Relaxed structures from a DFT study of Ga on Ge's site in GeO2 (P42/mnm)

They can include metastable forms and reference structures, such as a clean host or a free molecule. Learned potentials proposed many of the starting structures, and made any amorphous part.

A periodic cell (GaGe47O96, net moment 1 μB), relaxed in HSE06:
144
Lattice="0 8.8155 8.5845 8.8155 0 -8.5845 0 8.8155 -8.5845" pbc="T T T"
O 7.466 7.491 -14.318
O 7.965 5.276 -12.879
Ge 6.61 6.618 -12.876
O 5.272 7.97 -12.883
O 7.979 9.652 -12.871
Ge 6.622 11.009 -12.875
Ge 8.811 4.41 -11.445
O 7.466 7.466 -11.441
Ge 4.407 8.813 -11.448
Ge 8.812 8.819 -11.42
O 5.765 10.161 -11.449
O 7.47 11.866 -11.449
O 7.957 5.26 -10.009
Ge 6.609 6.611 -10.013
O 5.262 7.962 -10.015
O 3.556 9.669 -10.018
O 7.961 9.67 -10.003
Ge 6.611 11.02 -10.012
O 5.268 12.363 -10.015
O 7.962 14.075 -10.018
O 7.469 3.043 -8.567
O 5.751 5.76 -8.583
O 3.049 7.469 -8.587
O 7.464 7.463 -8.582
Ge 4.402 8.813 -8.585
O 5.757 10.165 -8.583
O 7.466 11.874 -8.583
Ge 4.409 13.222 -8.583
Ge 6.517 2.299 -7.152
O 5.229 3.587 -7.155
O 3.544 5.272 -7.154
O 7.953 5.258 -7.154
Ge 6.606 6.616 -7.152
O 5.259 7.961 -7.154
O 7.963 9.668 -7.152
Ge 2.218 11.023 -7.165
Ge 6.611 11.02 -7.153
Ge 6.608 15.413 -7.165
O 7.928 0.888 -7.087
Ge 2.196 6.62 -7.146
O 0.87 7.945 -7.093
O 3.556 9.666 -7.149
O 5.262 12.369 -7.148
O 7.965 14.076 -7.149
O 5.761 1.354 -5.733
O 3.056 3.065 -5.72
O 7.461 3.055 -5.733
Ge 4.387 4.429 -5.711
O 1.361 5.746 -5.707
O 5.75 5.759 -5.72
O 3.07 7.455 -5.707
O 7.461 7.461 -5.723
Ge 0.07 8.746 -5.664
Ge 4.408 8.813 -5.72
O 1.325 10.165 -5.734
O 5.757 10.165 -5.724
O 3.051 11.865 -5.724
O 7.466 11.874 -5.724
Ge 4.408 13.223 -5.723
O 5.766 14.58 -5.724
O 3.561 0.857 -4.296
Ge 2.204 2.206 -4.288
O 0.85 3.556 -4.289
O 5.264 3.551 -4.299
O 3.557 5.259 -4.278
O 7.959 5.255 -4.296
Ge 2.222 6.594 -4.279
Ge 6.609 6.611 -4.288
O 5.26 7.965 -4.289
O 3.54 9.666 -4.294
O 7.961 9.67 -4.304
Ge 2.198 11.021 -4.291
Ge 6.613 11.018 -4.296
O 0.845 12.359 -4.299
O 5.262 12.369 -4.298
O 3.56 14.071 -4.298
O 0.875 7.94 -4.244
O 3.061 3.06 -2.858
Ge 4.418 4.397 -2.854
O 1.354 5.751 -2.852
O 5.756 5.754 -2.858
O 3.064 7.461 -2.852
O 7.457 7.458 -2.867
Ge 4.406 8.82 -2.86
Ge 8.812 8.819 -2.869
O 1.35 10.165 -2.857
O 5.742 10.176 -2.87
O 3.056 11.872 -2.863
O 7.455 11.889 -2.87
Ge 0.003 13.224 -2.863
Ge 4.416 13.215 -2.864
O 1.366 14.547 -2.88
O 5.759 14.575 -2.863
O 3.084 16.265 -2.88
O 7.953 9.678 -1.481
O 0.89 16.741 -1.523
Ge 2.2 2.206 -1.425
O 0.847 3.557 -1.429
O 3.557 5.259 -1.431
Ge 2.21 6.606 -1.427
Ge 6.609 6.616 -1.425
O 0.855 7.961 -1.419
O 5.258 7.968 -1.429
O 3.556 9.674 -1.425
Ge 2.204 11.022 -1.428
Ge 6.641 10.99 -1.441
O 0.854 12.369 -1.431
O 5.264 12.367 -1.423
O 3.549 14.082 -1.442
Ge 2.197 15.434 -1.448
Ga 0.066 17.565 -0.053
O 1.366 1.386 0.013
O 3.075 3.072 -0.002
Ge 0.004 4.41 0.003
O 5.744 5.741 -0.002
O 1.352 5.758 0.003
O 7.429 7.45 0.013
O 3.058 7.464 0.003
Ge 0.002 8.814 0.009
Ge 4.406 8.811 0.003
O 1.352 10.167 0.003
O 5.772 10.162 0.018
O 3.055 11.88 0.001
Ge 0.003 13.229 -0.001
Ge 4.385 13.246 -0.018
O 1.346 14.582 -0.002
O 0.856 3.561 1.435
O 3.554 5.262 1.437
Ge 2.206 6.609 1.431
O 0.855 7.96 1.432
O 5.255 7.959 1.435
O 3.557 9.678 1.431
Ge 2.199 11.025 1.433
O 0.855 12.372 1.431
Ge 0.006 4.416 2.86
O 1.351 5.758 2.859
O 3.057 7.464 2.859
Ge 0.001 8.815 2.861
Ge 4.399 8.81 2.86
O 1.354 10.17 2.861
Ge 0.002 13.223 2.864
Ge 2.205 6.611 4.289
O 0.854 7.962 4.279
O 1.357 10.173 5.718

A periodic cell (GaGe47O96, charge -1), relaxed in HSE06:
144
Lattice="0 8.8155 8.5845 8.8155 0 -8.5845 0 8.8155 -8.5845" pbc="T T T"
O 7.456 7.457 -14.304
O 7.963 5.264 -12.878
O 5.263 7.964 -12.878
O 7.962 9.669 -12.87
Ge 6.612 11.019 -12.875
Ge 8.811 4.408 -11.446
O 7.464 7.464 -11.445
Ge 4.408 8.812 -11.446
O 5.759 10.164 -11.444
O 7.467 11.871 -11.444
O 7.96 5.265 -10.014
Ge 6.611 6.612 -10.016
O 5.265 7.96 -10.014
O 3.564 9.67 -10.019
O 7.962 9.669 -10.014
Ge 6.61 11.021 -10.014
O 5.264 12.367 -10.02
O 7.961 14.066 -10.019
O 7.466 3.057 -8.584
Ge 4.407 4.408 -8.584
Ge 8.811 4.402 -8.584
O 5.759 5.76 -8.584
O 3.057 7.466 -8.584
O 7.466 7.466 -8.584
Ge 4.401 8.811 -8.584
O 5.759 10.164 -8.584
O 7.467 11.872 -8.584
O 5.263 3.552 -7.154
O 3.551 5.264 -7.154
O 7.96 5.265 -7.154
Ge 6.611 6.612 -7.152
O 5.265 7.96 -7.154
O 7.962 9.669 -7.154
Ge 2.206 11.022 -7.162
Ge 6.61 11.021 -7.154
Ge 6.609 15.425 -7.162
O 7.941 0.874 -7.096
Ge 6.631 2.184 -7.146
Ge 2.184 6.632 -7.146
O 0.874 7.942 -7.096
O 3.564 9.67 -7.149
O 5.264 12.367 -7.148
O 7.961 14.066 -7.149
O 5.739 1.362 -5.711
O 3.056 3.057 -5.72
O 7.453 3.077 -5.711
Ge 4.407 4.408 -5.727
Ge 8.811 4.408 -5.722
O 1.362 5.739 -5.711
O 5.759 5.759 -5.72
O 3.076 7.454 -5.711
O 7.464 7.464 -5.723
Ge 0 8.816 -5.735
Ge 4.408 8.812 -5.722
O 1.358 10.174 -5.72
O 5.759 10.164 -5.723
O 3.06 11.876 -5.725
O 7.467 11.871 -5.723
Ge 4.407 13.224 -5.722
O 5.755 14.571 -5.725
Ge 2.203 2.204 -4.286
O 5.26 3.556 -4.29
O 3.555 5.26 -4.29
O 7.963 5.264 -4.29
Ge 2.202 6.613 -4.29
Ge 6.612 6.612 -4.286
O 0.853 7.962 -4.285
O 5.263 7.964 -4.29
O 3.552 9.668 -4.293
O 7.962 9.669 -4.298
Ge 2.203 11.019 -4.297
Ge 6.612 11.019 -4.293
O 0.851 12.368 -4.293
O 5.26 12.371 -4.293
O 3.555 14.076 -4.293
Ge 6.612 15.428 -4.297
O 3.06 3.061 -2.858
Ge 4.407 4.408 -2.862
O 1.348 5.76 -2.86
O 5.755 5.755 -2.858
O 3.055 7.467 -2.86
O 7.456 7.457 -2.864
Ge 0 8.816 -2.864
Ge 4.407 8.82 -2.862
O 1.351 10.167 -2.861
O 5.739 10.178 -2.872
O 3.056 11.872 -2.864
O 7.453 11.892 -2.872
Ge 0.003 13.223 -2.862
Ge 4.407 13.224 -2.857
O 1.362 14.555 -2.872
O 5.759 14.575 -2.864
O 3.076 16.269 -2.872
O 7.941 9.69 -1.488
O 0.873 16.757 -1.488
Ge 2.206 2.207 -1.422
O 0.853 3.565 -1.434
O 3.551 5.264 -1.435
Ge 2.205 6.61 -1.43
Ge 6.609 6.609 -1.422
O 0.853 7.962 -1.43
O 5.25 7.962 -1.434
O 3.55 9.671 -1.429
Ge 2.204 11.02 -1.431
Ge 6.631 11 -1.438
O 0.855 12.366 -1.429
O 5.263 12.368 -1.43
O 3.551 14.079 -1.43
Ge 2.183 15.447 -1.438
Ga 0 0 0.001
O 1.391 1.391 0.001
O 3.08 3.08 0.001
Ge 4.407 4.408 0.001
O 5.735 5.736 0.001
O 1.348 5.76 0
O 7.424 7.425 0.001
O 3.055 7.467 0.001
Ge 0 8.816 0.001
Ge 4.413 8.82 0.001
O 1.349 10.165 0.001
O 5.758 10.165 0.001
O 3.055 11.872 0
Ge 0.004 13.23 0
O 1.349 14.574 0
O 0.854 3.565 1.435
O 3.551 5.264 1.436
Ge 2.205 6.61 1.431
O 0.853 7.962 1.431
O 5.25 7.962 1.435
O 3.55 9.671 1.43
Ge 2.204 11.02 1.432
O 0.855 12.366 1.43
O 1.348 5.76 2.861
O 3.055 7.467 2.861
Ge 0 8.816 2.865
Ge 4.407 8.82 2.863
O 1.351 10.167 2.862
Ge 0.003 13.223 2.863
Ge 2.202 6.613 4.291
O 0.853 7.962 4.286
O 3.552 9.668 4.294
O 0.851 12.368 4.294
Ge 0 8.816 5.736
O 1.358 10.174 5.721

A periodic cell (GaGe47O96, net moment 1 μB), relaxed in DD-r2SCAN (24.9% exact exchange):
144
Lattice="0 8.7384 8.5328 8.7384 0 -8.5328 0 8.7384 -8.5328" pbc="T T T"
O 7.403 7.429 -14.233
O 7.893 5.232 -12.802
Ge 6.552 6.559 -12.8
O 5.229 7.898 -12.807
O 7.907 9.569 -12.795
Ge 6.565 10.912 -12.799
Ge 8.734 4.371 -11.376
O 7.403 7.403 -11.373
Ge 4.369 8.736 -11.38
Ge 8.735 8.741 -11.351
O 5.713 10.069 -11.381
O 7.408 11.764 -11.381
Ge 6.551 6.553 -9.954
O 5.219 7.889 -9.956
O 3.522 9.586 -9.959
Ge 6.553 10.923 -9.953
O 5.225 12.252 -9.956
O 7.89 13.954 -9.959
O 7.885 5.216 -9.95
O 7.889 9.588 -9.944
O 7.405 3.02 -8.515
O 5.698 5.707 -8.533
O 3.026 7.406 -8.537
O 7.401 7.401 -8.531
Ge 4.363 8.735 -8.535
O 5.704 10.073 -8.532
O 7.404 11.772 -8.532
Ge 4.37 13.106 -8.532
Ge 6.455 2.283 -7.111
O 5.182 3.556 -7.112
O 3.509 5.229 -7.112
O 7.881 5.215 -7.112
Ge 2.178 6.56 -7.104
Ge 6.549 6.558 -7.11
O 0.866 7.872 -7.05
O 5.215 7.888 -7.112
O 3.522 9.583 -7.107
O 7.891 9.586 -7.11
Ge 2.198 10.926 -7.123
Ge 6.553 10.923 -7.111
O 5.219 12.258 -7.106
O 7.893 13.955 -7.107
Ge 6.551 15.279 -7.123
O 7.856 0.882 -7.048
O 5.708 1.34 -5.701
O 3.032 3.041 -5.687
O 7.398 3.03 -5.701
Ge 4.348 4.391 -5.676
O 1.347 5.693 -5.673
O 5.697 5.706 -5.687
O 3.045 7.391 -5.673
O 7.399 7.399 -5.69
Ge 4.37 8.736 -5.687
O 1.309 10.073 -5.7
O 5.704 10.073 -5.69
O 3.027 11.763 -5.69
O 7.403 11.773 -5.69
Ge 4.37 13.107 -5.69
O 5.713 14.449 -5.69
Ge 0.075 8.663 -5.627
O 3.527 0.852 -4.271
Ge 2.185 2.186 -4.263
O 0.846 3.521 -4.264
O 5.221 3.517 -4.274
O 3.524 5.214 -4.252
O 7.886 5.211 -4.271
Ge 2.203 6.535 -4.253
Ge 6.552 6.553 -4.263
O 5.217 7.893 -4.264
O 3.506 9.583 -4.269
O 7.888 9.588 -4.279
Ge 2.179 10.924 -4.267
Ge 6.555 10.921 -4.271
O 0.84 12.248 -4.274
O 5.219 12.257 -4.274
O 3.526 13.95 -4.274
O 0.872 7.866 -4.216
O 7.395 7.396 -2.851
Ge 8.735 8.742 -2.853
O 5.689 10.085 -2.853
O 7.392 11.788 -2.853
O 1.352 14.416 -2.865
O 3.061 16.124 -2.865
O 3.037 3.035 -2.841
Ge 4.381 4.358 -2.837
O 1.341 5.697 -2.835
O 5.703 5.701 -2.841
O 3.041 7.398 -2.835
Ge 4.368 8.743 -2.844
O 1.335 10.073 -2.841
O 3.032 11.771 -2.847
Ge 0.002 13.107 -2.847
Ge 4.378 13.099 -2.849
O 5.706 14.444 -2.847
O 7.881 9.595 -1.474
O 0.886 16.59 -1.519
Ge 2.18 2.185 -1.417
O 0.842 3.523 -1.421
O 3.524 5.215 -1.422
Ge 2.19 6.548 -1.418
Ge 6.553 6.559 -1.417
O 0.85 7.888 -1.411
O 5.216 7.896 -1.421
O 3.522 9.592 -1.417
Ge 2.185 10.925 -1.421
Ge 6.581 10.895 -1.432
O 0.849 12.257 -1.423
O 5.221 12.256 -1.416
O 3.517 13.96 -1.435
Ge 2.181 15.296 -1.441
Ga 0.071 17.406 -0.059
O 1.35 1.37 0.013
O 3.05 3.046 -0.003
Ge 0.004 4.37 0.001
O 1.337 5.704 0.002
O 5.692 5.688 -0.003
O 3.034 7.401 0.002
O 7.368 7.388 0.013
Ge 0.002 8.736 0.009
Ge 4.368 8.734 0.001
O 1.338 10.075 0.002
O 5.718 10.072 0.018
O 3.031 11.779 0
Ge 0.003 13.113 -0.002
Ge 4.346 13.131 -0.019
O 1.333 14.451 -0.004
O 0.85 3.525 1.425
O 3.521 5.217 1.427
Ge 2.187 6.551 1.422
O 0.851 7.888 1.423
O 5.213 7.888 1.425
O 3.523 9.595 1.421
Ge 2.18 10.928 1.423
O 0.85 12.261 1.421
Ge 0.005 4.376 2.842
O 1.337 5.704 2.841
O 3.034 7.401 2.841
Ge 0.001 8.737 2.843
Ge 4.362 8.734 2.842
O 1.34 10.077 2.843
Ge 0.003 13.106 2.846
Ge 2.186 6.552 4.262
O 0.849 7.889 4.252
O 1.343 10.081 5.682

A periodic cell (GaGe47O96, charge -1), relaxed in DD-r2SCAN (24.9% exact exchange):
144
Lattice="0 8.7384 8.5328 8.7384 0 -8.5328 0 8.7384 -8.5328" pbc="T T T"
O 7.394 7.395 -14.218
O 7.891 5.22 -12.8
O 5.22 7.892 -12.8
O 7.89 9.587 -12.793
Ge 6.555 10.922 -12.797
Ge 8.734 4.37 -11.377
O 7.401 7.402 -11.376
Ge 4.369 8.735 -11.377
O 5.706 10.073 -11.376
O 7.404 11.77 -11.376
O 7.888 5.222 -9.953
Ge 6.553 6.554 -9.955
O 5.221 7.888 -9.953
O 3.531 9.588 -9.958
O 7.89 9.587 -9.954
Ge 6.552 10.924 -9.954
O 5.22 12.256 -9.959
O 7.889 13.946 -9.958
O 7.402 3.034 -8.532
Ge 4.369 4.369 -8.532
Ge 8.734 4.363 -8.532
O 5.706 5.707 -8.532
O 3.034 7.403 -8.532
O 7.403 7.404 -8.532
Ge 4.363 8.735 -8.532
O 5.706 10.073 -8.532
O 7.404 11.77 -8.532
O 7.869 0.87 -7.052
Ge 6.571 2.167 -7.103
O 5.219 3.519 -7.11
O 3.518 5.22 -7.11
O 7.888 5.222 -7.111
Ge 2.167 6.571 -7.103
Ge 6.553 6.554 -7.109
O 0.869 7.869 -7.052
O 5.221 7.888 -7.111
O 3.531 9.588 -7.106
O 7.89 9.587 -7.11
Ge 2.186 10.925 -7.118
Ge 6.552 10.924 -7.11
O 5.22 12.256 -7.105
O 7.889 13.946 -7.106
Ge 6.552 15.291 -7.118
O 5.685 1.348 -5.677
O 3.032 3.033 -5.685
O 7.39 3.053 -5.677
Ge 4.369 4.369 -5.691
Ge 8.734 4.37 -5.687
O 1.348 5.686 -5.677
O 5.706 5.706 -5.685
O 3.052 7.391 -5.677
O 7.401 7.402 -5.688
Ge 0 8.739 -5.701
Ge 4.369 8.735 -5.687
O 1.343 10.082 -5.685
O 5.706 10.072 -5.689
O 3.036 11.774 -5.691
O 7.404 11.77 -5.689
Ge 4.369 13.108 -5.688
O 5.702 14.441 -5.691
Ge 2.184 2.184 -4.26
O 5.216 3.522 -4.264
O 3.521 5.217 -4.264
O 7.891 5.22 -4.264
Ge 2.183 6.555 -4.265
Ge 6.554 6.554 -4.26
O 0.848 7.89 -4.26
O 5.22 7.892 -4.264
O 3.518 9.586 -4.267
O 7.89 9.587 -4.272
Ge 2.184 10.923 -4.271
Ge 6.555 10.922 -4.267
O 0.847 12.257 -4.267
O 5.216 12.26 -4.268
O 3.521 13.955 -4.268
Ge 6.554 15.293 -4.271
O 5.685 10.086 -2.855
O 7.39 11.791 -2.855
O 1.348 14.424 -2.855
O 3.052 16.129 -2.855
O 3.036 3.036 -2.841
Ge 4.369 4.369 -2.844
O 1.334 5.707 -2.843
O 5.702 5.703 -2.841
O 3.031 7.405 -2.843
O 7.394 7.395 -2.847
Ge 0 8.739 -2.847
Ge 4.368 8.742 -2.844
O 1.336 10.075 -2.843
O 3.032 11.771 -2.846
Ge 0.003 13.107 -2.844
Ge 4.369 13.108 -2.84
O 5.706 14.445 -2.846
O 7.869 9.608 -1.479
O 0.869 16.607 -1.479
Ge 2.186 2.186 -1.413
O 0.849 3.531 -1.425
O 3.517 5.221 -1.426
Ge 2.185 6.553 -1.421
Ge 6.552 6.553 -1.413
O 0.848 7.89 -1.421
O 5.207 7.889 -1.425
O 3.516 9.589 -1.421
Ge 2.184 10.923 -1.422
Ge 6.571 10.906 -1.429
O 0.85 12.255 -1.421
O 5.219 12.257 -1.421
O 3.518 13.958 -1.421
Ge 2.167 15.31 -1.429
Ga 0 0 0.001
O 1.375 1.376 0.001
O 3.054 3.055 0.001
Ge 4.369 4.369 0.001
O 1.334 5.707 0.001
O 5.683 5.684 0.001
O 3.031 7.405 0.001
O 7.362 7.363 0.001
Ge 0 8.739 0.001
Ge 4.375 8.742 0.001
O 1.335 10.074 0.001
O 5.704 10.074 0.001
O 3.031 11.77 0.001
Ge 0.003 13.114 0.001
O 1.335 14.443 0.001
O 0.849 3.531 1.427
O 3.517 5.221 1.427
Ge 2.185 6.553 1.423
O 0.848 7.89 1.422
O 5.207 7.889 1.427
O 3.516 9.589 1.422
Ge 2.184 10.923 1.424
O 0.85 12.255 1.422
O 1.334 5.707 2.844
O 3.031 7.405 2.844
Ge 0 8.739 2.848
Ge 4.368 8.742 2.846
O 1.336 10.075 2.844
Ge 0.003 13.107 2.846
Ge 2.183 6.555 4.266
O 0.848 7.89 4.261
O 3.518 9.586 4.268
O 0.847 12.257 4.268
Ge 0 8.739 5.702
O 1.343 10.082 5.686

A periodic cell (GaGe47O96, charge -1), relaxed in r2SCAN:
144
Lattice="0 8.8232 8.6103 8.8232 0 -8.6103 0 8.8232 -8.6103" pbc="T T T"
O 7.465 7.465 -14.348
O 7.969 5.27 -12.916
O 5.269 7.97 -12.916
O 7.968 9.679 -12.909
Ge 6.618 11.028 -12.913
Ge 8.819 4.412 -11.481
O 7.472 7.472 -11.48
Ge 4.412 8.82 -11.481
O 5.763 10.172 -11.479
O 7.475 11.883 -11.479
O 7.966 5.271 -10.044
Ge 6.617 6.617 -10.046
O 5.271 7.966 -10.044
O 3.566 9.679 -10.048
O 7.968 9.679 -10.044
Ge 6.616 11.031 -10.044
O 5.27 12.377 -10.05
O 7.967 14.08 -10.048
O 7.473 3.061 -8.61
Ge 4.411 4.412 -8.61
Ge 8.819 4.406 -8.61
O 5.763 5.764 -8.61
O 3.061 7.474 -8.61
O 7.473 7.474 -8.61
Ge 4.405 8.819 -8.61
O 5.763 10.172 -8.61
O 7.474 11.883 -8.61
Ge 6.637 2.186 -7.167
O 5.269 3.554 -7.175
O 3.553 5.27 -7.175
O 7.966 5.271 -7.175
Ge 2.186 6.637 -7.167
Ge 6.617 6.617 -7.173
O 5.271 7.966 -7.175
O 3.566 9.679 -7.171
O 7.968 9.679 -7.175
Ge 2.207 11.031 -7.184
Ge 6.616 11.031 -7.175
O 5.27 12.377 -7.17
O 7.967 14.08 -7.171
Ge 6.616 15.439 -7.184
O 7.948 0.875 -7.12
O 0.874 7.949 -7.12
Ge 0 8.823 -5.753
O 5.743 1.363 -5.729
O 3.06 3.06 -5.737
O 7.461 3.081 -5.729
Ge 4.411 4.412 -5.744
Ge 8.819 4.412 -5.739
O 1.362 5.743 -5.729
O 5.763 5.763 -5.737
O 3.08 7.461 -5.729
O 7.472 7.472 -5.74
Ge 4.412 8.82 -5.739
O 1.358 10.182 -5.737
O 5.763 10.172 -5.74
O 3.064 11.887 -5.743
O 7.475 11.883 -5.74
Ge 4.411 13.235 -5.739
O 5.759 14.583 -5.743
Ge 2.205 2.206 -4.299
O 5.266 3.557 -4.303
O 3.557 5.266 -4.303
O 7.969 5.27 -4.303
Ge 2.204 6.619 -4.303
Ge 6.617 6.618 -4.299
O 0.855 7.968 -4.299
O 5.269 7.97 -4.303
O 3.553 9.677 -4.306
O 7.968 9.679 -4.31
Ge 2.205 11.029 -4.31
Ge 6.618 11.028 -4.306
O 0.853 12.377 -4.306
O 5.266 12.381 -4.306
O 3.557 14.089 -4.306
Ge 6.617 15.441 -4.31
O 3.064 3.064 -2.866
Ge 4.411 4.412 -2.87
O 1.348 5.764 -2.869
O 5.759 5.76 -2.866
O 3.059 7.475 -2.869
O 7.465 7.465 -2.872
Ge 0 8.823 -2.873
Ge 4.411 8.827 -2.87
O 1.351 10.175 -2.869
O 5.743 10.186 -2.88
O 3.06 11.884 -2.872
O 7.461 11.904 -2.88
Ge 0.003 13.235 -2.87
Ge 4.411 13.235 -2.865
O 1.362 14.566 -2.88
O 5.763 14.586 -2.872
O 3.08 16.284 -2.88
O 7.948 9.698 -1.489
O 0.874 16.772 -1.489
Ge 2.207 2.207 -1.425
O 0.855 3.566 -1.438
O 3.553 5.27 -1.439
Ge 2.207 6.616 -1.434
Ge 6.616 6.616 -1.425
O 0.855 7.968 -1.434
O 5.257 7.968 -1.438
O 3.552 9.681 -1.434
Ge 2.206 11.029 -1.436
Ge 6.637 11.01 -1.442
O 0.857 12.376 -1.434
O 5.269 12.377 -1.434
O 3.553 14.093 -1.434
Ge 2.186 15.46 -1.442
Ga 0 0 0.001
O 1.388 1.389 0.001
O 3.083 3.083 0.001
Ge 4.411 4.412 0.001
O 5.74 5.74 0.001
O 1.348 5.764 0.001
O 7.434 7.435 0.001
O 3.059 7.475 0.001
Ge 0 8.823 0.001
Ge 4.417 8.828 0.001
O 1.349 10.173 0.001
O 5.762 10.173 0.001
O 3.059 11.883 0.001
Ge 0.004 13.241 0.001
O 1.349 14.586 0.001
O 0.855 3.566 1.439
O 3.553 5.27 1.441
Ge 2.207 6.616 1.435
O 0.855 7.968 1.435
O 5.257 7.968 1.439
O 3.552 9.681 1.435
Ge 2.206 11.029 1.437
O 0.857 12.376 1.435
O 1.348 5.764 2.87
O 3.059 7.475 2.87
Ge 0 8.823 2.874
Ge 4.411 8.827 2.872
O 1.351 10.175 2.871
Ge 0.003 13.235 2.872
Ge 2.204 6.619 4.304
O 0.855 7.968 4.3
O 3.553 9.677 4.307
O 0.853 12.377 4.307
O 1.358 10.182 5.739
Ge 0 8.823 5.755

A periodic cell (GaGe47O96, net moment 1 μB), relaxed in HSEsol:
144
Lattice="0 8.7437 8.5478 8.7437 0 -8.5478 0 8.7437 -8.5478" pbc="T T T"
O 7.405 7.431 -14.259
O 7.898 5.235 -12.826
Ge 6.555 6.563 -12.822
O 5.231 7.903 -12.829
O 7.91 9.577 -12.817
Ge 6.568 10.919 -12.82
Ge 8.739 4.374 -11.397
O 7.407 7.407 -11.394
Ge 4.372 8.741 -11.399
Ge 8.741 8.746 -11.374
O 5.716 10.075 -11.4
O 7.412 11.771 -11.4
O 7.89 5.218 -9.967
Ge 6.555 6.557 -9.971
O 5.222 7.895 -9.973
O 3.525 9.592 -9.976
O 7.894 9.593 -9.962
Ge 6.558 10.93 -9.97
O 5.227 12.26 -9.974
O 7.895 13.962 -9.976
O 3.028 7.409 -8.551
O 7.412 3.019 -8.532
O 5.703 5.711 -8.548
O 7.406 7.404 -8.546
Ge 4.366 8.741 -8.549
O 5.708 10.08 -8.547
O 7.407 11.779 -8.547
Ge 4.373 13.114 -8.548
O 7.862 0.881 -7.059
Ge 6.473 2.27 -7.123
O 5.191 3.552 -7.125
O 3.514 5.229 -7.124
O 7.887 5.216 -7.124
Ge 2.178 6.565 -7.117
Ge 6.553 6.561 -7.122
O 0.865 7.879 -7.065
O 5.218 7.893 -7.124
O 3.524 9.589 -7.119
O 7.896 9.591 -7.122
Ge 2.199 10.934 -7.135
Ge 6.557 10.93 -7.124
O 5.221 12.266 -7.119
O 7.898 13.963 -7.119
Ge 6.553 15.288 -7.135
O 5.713 1.338 -5.709
O 3.034 3.041 -5.697
O 7.405 3.03 -5.709
Ge 4.353 4.39 -5.689
O 1.348 5.696 -5.685
O 5.702 5.71 -5.697
O 3.047 7.395 -5.685
O 7.404 7.402 -5.7
Ge 4.373 8.741 -5.697
O 1.313 10.082 -5.711
O 5.708 10.08 -5.701
O 3.029 11.771 -5.7
O 7.407 11.779 -5.701
Ge 4.373 13.114 -5.699
O 5.716 14.458 -5.7
Ge 0.065 8.679 -5.646
O 3.53 0.852 -4.279
Ge 2.186 2.188 -4.271
O 0.845 3.524 -4.272
O 5.225 3.519 -4.281
O 3.527 5.217 -4.261
O 7.891 5.213 -4.279
Ge 2.202 6.541 -4.263
Ge 6.556 6.557 -4.271
O 5.219 7.898 -4.272
O 3.509 9.589 -4.278
O 7.894 9.593 -4.286
Ge 2.181 10.932 -4.274
Ge 6.559 10.928 -4.278
O 0.841 12.256 -4.281
O 5.222 12.265 -4.281
O 3.528 13.959 -4.281
O 0.869 7.875 -4.231
O 7.399 7.399 -2.855
Ge 8.741 8.746 -2.856
O 5.692 10.091 -2.859
O 3.034 11.777 -2.851
O 7.396 11.795 -2.859
Ge 0.002 13.116 -2.852
Ge 4.38 13.107 -2.853
O 1.353 14.426 -2.868
O 5.71 14.453 -2.851
O 3.061 16.134 -2.868
O 3.039 3.036 -2.847
Ge 4.382 4.361 -2.843
O 1.341 5.703 -2.842
O 5.707 5.705 -2.847
O 3.041 7.403 -2.842
Ge 4.37 8.748 -2.849
O 1.337 10.08 -2.846
O 7.886 9.601 -1.475
O 0.883 16.604 -1.514
Ge 2.181 2.187 -1.42
O 0.843 3.526 -1.425
O 3.526 5.218 -1.426
Ge 2.191 6.552 -1.422
Ge 6.556 6.562 -1.42
O 0.85 7.893 -1.415
O 5.217 7.9 -1.425
O 3.525 9.597 -1.42
Ge 2.186 10.932 -1.423
Ge 6.584 10.903 -1.436
O 0.849 12.265 -1.425
O 5.225 12.262 -1.418
O 3.52 13.967 -1.436
Ge 2.18 15.307 -1.442
Ga 0.061 17.426 -0.051
O 1.351 1.373 0.013
O 3.051 3.048 -0.004
Ge 0.005 4.373 0.001
O 1.338 5.709 0.002
O 5.696 5.692 -0.004
O 3.035 7.405 0.002
O 7.371 7.392 0.013
Ge 0.002 8.742 0.008
Ge 4.37 8.738 0.001
O 1.339 10.081 0.002
O 5.724 10.075 0.016
O 3.033 11.784 0
Ge 0.003 13.121 -0.002
Ge 4.351 13.136 -0.016
O 1.335 14.459 -0.003
O 0.853 3.531 1.428
O 3.523 5.22 1.429
Ge 2.188 6.556 1.424
O 0.851 7.893 1.425
O 5.213 7.89 1.428
O 3.527 9.6 1.424
Ge 2.182 10.934 1.426
O 0.85 12.269 1.423
Ge 0.006 4.38 2.847
O 1.338 5.709 2.846
O 3.034 7.405 2.846
Ge 0.001 8.742 2.849
Ge 4.363 8.737 2.847
O 1.341 10.083 2.848
Ge 0.003 13.114 2.851
Ge 2.187 6.557 4.271
O 0.849 7.894 4.261
O 1.344 10.088 5.692
